Relaxed surfaces of Ba5V3O12F (P63/m)

Miller indices refer to the conventional cell with roughly a = 10.4 Å, c = 7.8 Å. A slab's termination, or an adsorbate's site, needn't be the most stable one. Unless it was free, the lattice is the bulk crystal's, which may come from another functional.

A (0001) slab (20 Ba, 4 F, 48 O and 12 V atoms), relaxed in r2SCAN:
84
Lattice="10.448 0 0 -5.224 9.0482 0 0 0 31.5514" pbc="T T F"
Ba 0 6.032 8.162
O 0.677 3.297 8.552
O -2.707 6.814 8.552
O 2.03 7.986 8.552
F 0 0 9.872
O 6.439 1.33 9.868
O 3.157 2.807 9.868
V 1.659 3.613 9.903
O 6.077 4.911 9.868
V -2.924 5.804 9.903
V 1.265 8.679 9.903
Ba 2.592 0.137 9.966
Ba 9.034 2.176 9.966
O -1.496 4.827 9.959
O 1.791 5.339 9.959
Ba 4.046 6.735 9.966
O -0.296 7.93 9.959
O 0.762 3.113 11.274
O -2.909 6.832 11.274
O 2.147 8.151 11.274
Ba 5.224 3.016 11.591
Ba 0 6.032 11.953
O 3.023 0.741 12.479
O 8.295 2.247 12.479
O 4.354 6.06 12.479
O 5.514 1.148 13.644
O 3.462 3.699 13.644
O 6.697 4.201 13.644
V 4.025 0.316 13.794
Ba 1.171 2.321 13.824
V 8.162 3.328 13.794
V 3.485 5.404 13.794
Ba -3.8 6.874 13.824
Ba 2.629 8.902 13.824
F 0 0 13.948
O -0.926 4.373 13.871
O 1.9 6.06 13.871
O -0.974 7.664 13.871
O 3.241 0.904 15.194
O 8.045 2.355 15.194
O 4.386 5.789 15.194
Ba 5.224 3.016 15.679
Ba 0 6.032 15.872
O 0.838 3.259 16.357
O -2.821 6.693 16.357
O 1.983 8.145 16.357
F 0 0 17.603
Ba 2.595 0.146 17.727
O 6.198 1.384 17.681
Ba 9.024 2.175 17.727
O 3.324 2.988 17.681
O 6.15 4.675 17.681
Ba 4.053 6.727 17.727
V 1.739 3.644 17.757
V -2.938 5.72 17.757
V 1.199 8.732 17.757
O -1.473 4.847 17.908
O 1.762 5.349 17.908
O -0.29 7.9 17.908
O 0.87 2.989 19.073
O -3.071 6.801 19.073
O 2.201 8.307 19.073
Ba 5.224 3.016 19.598
Ba 0 6.032 19.96
O 3.077 0.897 20.277
O 8.133 2.216 20.277
O 4.462 5.935 20.277
V 3.959 0.37 21.648
O 5.52 1.119 21.593
Ba 1.178 2.313 21.586
V 8.148 3.244 21.648
O 3.433 3.709 21.593
O 6.72 4.221 21.593
V 3.565 5.435 21.648
Ba -3.81 6.872 21.586
Ba 2.632 8.912 21.586
F 0 0 21.68
O -0.853 4.137 21.683
O 2.067 6.241 21.683
O -1.215 7.718 21.683
O 3.194 1.063 23
O 7.931 2.234 23
O 4.547 5.751 23
Ba 5.224 3.016 23.389

A (0001) slab (20 Ba, 4 F, 48 O and 12 V atoms), relaxed in r2SCAN with the first 37 atoms held:
84
Lattice="10.448 0 0 -5.224 9.0482 0 0 0 30.9449" pbc="T T F"
O 3.141 0.83 12.442
O 8.158 2.305 12.442
O 4.373 5.913 12.442
F 0 0 13.808
V 4.018 0.305 13.808
O 5.522 1.13 13.808
Ba 1.176 2.309 13.808
V 8.174 3.327 13.808
O 3.442 3.701 13.808
O 6.709 4.217 13.808
O -0.894 4.353 13.808
V 3.479 5.416 13.808
O 1.901 6.098 13.808
Ba -3.812 6.876 13.808
O -1.008 7.646 13.808
Ba 2.637 8.912 13.808
O 3.141 0.83 15.174
O 8.158 2.305 15.174
O 4.373 5.913 15.174
Ba 5.224 3.016 15.78
Ba 0 6.032 15.771
O 0.851 3.136 16.377
O -2.934 6.743 16.377
O 2.083 8.218 16.377
F 0 0 17.743
Ba 2.587 0.136 17.743
O 6.232 1.402 17.743
Ba 9.036 2.173 17.743
O 3.323 2.95 17.743
V 1.745 3.633 17.743
O 6.118 4.696 17.743
O -1.485 4.831 17.743
O 1.782 5.347 17.743
V -2.95 5.721 17.743
Ba 4.048 6.739 17.743
O -0.298 7.918 17.743
V 1.206 8.743 17.743
Ba 5.224 3.016 7.907
Ba 0 6.032 8.124
O 0.705 3.402 8.435
O -2.63 6.737 8.435
O 1.925 7.958 8.435
O 6.332 1.45 9.505
O 3.314 2.84 9.505
O 6.027 4.758 9.505
F 0 0 9.723
V 1.746 3.599 9.751
V -2.98 5.737 9.751
V 1.234 8.761 9.751
O -1.538 4.818 9.984
O 1.82 5.307 9.984
O -0.282 7.971 9.984
Ba 2.543 0.12 10.057
Ba 9.073 2.142 10.057
Ba 4.057 6.786 10.057
O 0.97 2.867 11.076
O -3.226 6.774 11.076
O 2.256 8.455 11.076
Ba 5.224 3.016 11.927
Ba 0 6.032 12.003
O 0.865 3.069 19.058
O -2.999 6.764 19.058
O 2.134 8.263 19.058
Ba 0 6.032 19.8
Ba 5.224 3.016 19.999
O 3.239 1.01 20.168
O 7.954 2.3 20.168
O 4.479 5.738 20.168
F 0 0 21.116
O -0.732 4.164 21.336
O 1.984 6.332 21.336
O -1.252 7.6 21.336
V 3.91 0.234 21.568
V 8.291 3.269 21.568
V 3.472 5.545 21.568
Ba 1.155 2.271 21.722
Ba -3.835 6.912 21.722
Ba 2.679 8.913 21.722
O 5.462 0.92 21.785
O 3.29 3.858 21.785
O 6.92 4.27 21.785
O 2.755 0.478 22.782
O 8.657 2.147 22.782
O 4.26 6.423 22.782

A (10-11) slab (20 Ba, 4 F, 48 O and 12 V atoms), relaxed in r2SCAN with the first 38 atoms held:
84
Lattice="10.448 0 0 5.224 11.9926 0 0 0 28.5916" pbc="T T F"
V 7.498 5.608 12.026
O 10.746 11.554 12.07
O 8.158 1.344 12.329
Ba 5.224 2.279 12.32
O 12.23 5.326 12.271
O 7.514 7.276 12.385
O 8.963 4.936 12.61
V 9.242 10.932 12.611
O 11.299 2.761 12.692
O 6.118 4.834 12.699
F 5.224 10.701 12.811
Ba 13.085 10.598 12.901
O 3.141 0.232 13.297
Ba 10.448 7.137 13.31
V 12.193 4.032 13.396
O 9.44 9.643 13.732
O 3.323 3.517 13.844
O 4.373 7.439 13.839
Ba 6.636 9.062 14.237
Ba 9.036 2.931 14.355
O 12.349 8.475 14.748
O 11.299 4.554 14.753
O 6.232 2.349 14.86
V 3.479 7.96 15.195
Ba 5.224 4.855 15.282
O 12.531 11.761 15.295
Ba 2.587 1.394 15.691
F 10.448 1.291 15.78
O 9.554 7.158 15.893
O 4.373 9.232 15.9
V 6.43 1.061 15.981
O 6.709 7.056 15.982
O 8.158 4.717 16.206
O 3.442 6.667 16.32
Ba 10.448 9.714 16.272
O 7.514 10.648 16.263
O 4.926 0.439 16.522
V 8.174 6.385 16.566
O 4.378 2.404 8.008
Ba 6.119 4.273 8.65
O 1.774 2.873 9.124
O 10.589 9.1 9.059
O 12.317 6.731 9.306
F 5.652 6.941 9.268
V 3.41 2.643 9.378
Ba 10.712 11.685 9.385
Ba 7.944 8.173 9.899
O 6.759 2.091 10.005
V 11.379 7.914 10.039
O 9.631 1.952 10.058
O 4.16 3.984 10.218
O 13.241 11.64 10.226
Ba 10.533 4.44 10.336
O 7.666 5.427 10.325
O 3.59 1.254 10.397
V 8.179 1.292 10.621
O 10.041 7.053 10.714
Ba 3.859 6.509 11.199
Ba 1.197 0.573 11.298
O 8.304 10.4 11.265
O 12.287 8.487 11.388
O 3.385 3.506 17.203
O 7.368 1.593 17.326
Ba 14.475 11.419 17.294
Ba 11.813 5.484 17.393
O 5.631 4.94 17.878
V 7.493 10.7 17.97
O 12.082 10.739 18.194
O 8.006 6.566 18.267
Ba 5.139 7.553 18.256
O 2.431 0.353 18.365
O 11.512 8.008 18.374
O 6.041 10.041 18.534
V 4.293 4.078 18.553
O 8.913 9.901 18.587
Ba 7.728 3.82 18.692
Ba 4.96 0.307 19.207
V 12.262 9.349 19.213
F 10.02 5.052 19.324
O 3.355 5.262 19.286
O 5.083 2.893 19.532
O 13.898 9.12 19.468
Ba 9.553 7.719 19.941
O 11.294 9.588 20.583

A (10-12) slab (30 Ba, 6 F, 72 O and 18 V atoms), relaxed in r2SCAN with the first 54 atoms held:
126
Lattice="10.448 0 0 0 19.7341 0 0 0 28.4695" pbc="T T F"
O 0.298 8.549 11.98
O 2.29 14.721 12.097
V 9.242 7.793 12.309
O 0.851 1.066 12.432
O 4.373 4.092 12.428
F 5.224 7.513 12.43
F 0 17.38 12.43
Ba 2.587 17.504 12.376
Ba 2.637 7.388 12.485
V 6.43 17.1 12.552
O 2.934 10.171 12.764
O 4.926 16.344 12.881
Ba 5.224 1.194 13.027
O 9.44 6.227 12.99
Ba 0 11.065 13.036
Ba 6.636 5.52 13.297
O 8.365 8.819 13.352
Ba 9.272 15.262 13.351
O 6.075 11.413 13.536
O 1.901 4.807 13.607
V 2.274 14.329 13.757
O 8.158 0.784 13.867
V 3.479 4.181 13.879
O 7.006 13.985 13.907
O 7.307 17.163 14.014
O 3.739 13.512 14.112
O 0.894 13.388 14.166
O 9.554 3.207 14.303
O 6.709 3.082 14.357
O 3.141 19.166 14.455
O 3.442 2.609 14.563
V 6.969 12.413 14.59
O 2.29 15.811 14.602
V 8.174 2.266 14.712
O 4.373 5.182 14.934
O 8.547 11.788 14.862
Ba 1.176 1.332 15.118
O 2.083 7.776 15.118
Ba 3.812 11.075 15.173
Ba 0 5.53 15.433
Ba 5.224 15.401 15.442
O 1.008 10.368 15.48
O 5.522 0.251 15.589
O 7.514 6.423 15.706
V 4.018 19.229 15.917
F 5.224 9.082 16.039
Ba 7.811 9.207 15.985
O 6.075 12.502 16.041
O 9.597 15.529 16.037
F 0 18.949 16.039
Ba 7.861 18.824 16.094
V 1.206 8.802 16.161
O 8.158 1.874 16.372
O 10.15 8.046 16.49
O 1.886 4.576 7.934
Ba 10.407 2.307 8.434
O 0.278 7.013 8.356
O 7.64 3.329 8.532
Ba 7.957 5.974 8.917
O 9.672 12.382 8.882
V 1.01 5.58 8.969
F 5.505 5.875 9.042
O 10.101 4.6 9.407
Ba 0.259 9.349 9.477
Ba 3.994 4.031 9.758
O 0.69 0.014 9.908
Ba 1.134 13.711 9.944
O 7.09 12.702 10.14
V 7.483 2.933 10.178
O 1.835 2.475 10.253
O 2.902 9.137 10.269
V 8.705 12.297 10.285
O 1.916 5.769 10.418
O 8.884 1.961 10.54
O 6 2.219 10.557
O 1.505 11.433 10.729
O 8.355 7.74 10.842
O 4.375 11.51 10.779
O 8.802 10.681 10.882
V 1.711 0.895 10.961
O 7.657 4.405 11.056
V 2.988 10.594 11.117
O 3.185 0.129 11.279
O 9.576 13.299 11.429
Ba 6.414 9.707 11.535
O 7.312 16.041 11.56
Ba 8.982 19.359 11.643
Ba 5.423 13.808 11.79
Ba 0.02 3.882 11.887
O 6.329 18.676 11.916
Ba 10.428 12.712 16.582
O 4.119 17.653 16.554
Ba 5.025 2.786 16.679
Ba 1.466 16.969 16.827
O 3.136 0.553 16.91
Ba 4.034 6.888 16.935
O 0.872 3.296 17.041
O 7.263 16.466 17.191
V 7.46 6.001 17.353
O 2.791 12.189 17.413
V 8.737 15.699 17.509
O 1.646 5.914 17.587
O 2.093 8.855 17.627
O 6.073 5.085 17.691
O 8.943 5.161 17.74
O 4.448 14.376 17.913
O 1.564 14.634 17.929
O 8.532 10.826 18.052
V 1.743 4.297 18.184
O 7.546 7.458 18.2
O 8.613 14.12 18.217
O 3.358 3.893 18.329
V 2.965 13.662 18.292
Ba 9.314 2.884 18.526
O 9.758 16.58 18.562
Ba 6.454 12.564 18.711
Ba 10.189 7.246 18.992
O 0.347 11.995 19.063
F 4.943 10.719 19.427
V 9.438 11.015 19.5
O 0.776 4.213 19.587
Ba 2.491 10.621 19.552
O 2.808 13.266 19.937
Ba 0.041 14.288 20.035
O 10.17 9.581 20.114
O 8.562 12.019 20.536
